Relaxed structures from a DFT study of the gas-phase reaction HfI4 + Si(OH)(CH3)(OSiH3)2 → Hf(OSi(CH3)(OSiH3)2)I3 + HI; second reactant: a molecular model of a silanol beside a methyl, surface modeled: a low-k organosilicate

They can include metastable forms and fragments. Learned potentials proposed many of the starting structures.

A free molecule (1 C, 9 H, 1 Hf, 3 I, 3 O and 3 Si atoms, singlet), relaxed in ωB97X-D3(BJ):
20
pbc="F F F"
Hf 0.284 -2.369 -0.961
C -0.861 2.214 -1.489
H -0.958 3.195 -1.001
H -1.841 1.936 -1.906
H -0.144 2.311 -2.319
Si -0.288 0.954 -0.278
O -0.139 -0.524 -1
O 1.167 1.354 0.325
Si 2.649 0.71 0.605
H 2.776 0.317 2.028
H 3.675 1.725 0.266
H 2.837 -0.488 -0.256
O -1.355 0.798 0.938
Si -2.13 -0.371 1.787
H -2.156 -1.627 0.99
H -1.432 -0.622 3.071
H -3.52 0.075 2.045
I -1.857 -3.787 -1.665
I 1.056 -2.948 1.523
I 2.238 -2.853 -2.703

The reactants' complex (1 C, 10 H, 1 Hf, 4 I, 3 O and 3 Si atoms, singlet), relaxed in ωB97X-D3(BJ):
22
pbc="F F F"
Hf -0.255 -2.58 -1.374
I 0.943 -2.212 -3.781
I 1.22 -2.518 0.872
I -2.872 -2.096 -1.14
I -0.383 -5.233 -1.592
C -1.203 2.249 -1.139
H -0.64 2.641 -2
H -1.404 3.089 -0.456
H -2.165 1.853 -1.497
Si -0.264 0.934 -0.266
O 0.029 -0.322 -1.378
H 0.47 -0.074 -2.206
O 1.173 1.477 0.223
Si 2.671 1.101 0.802
H 3.347 0.173 -0.136
H 3.43 2.371 0.888
H 2.559 0.49 2.147
O -1.113 0.249 0.904
Si -1.328 -0.291 2.444
H -1.815 -1.687 2.407
H -2.343 0.582 3.084
H -0.053 -0.196 3.193
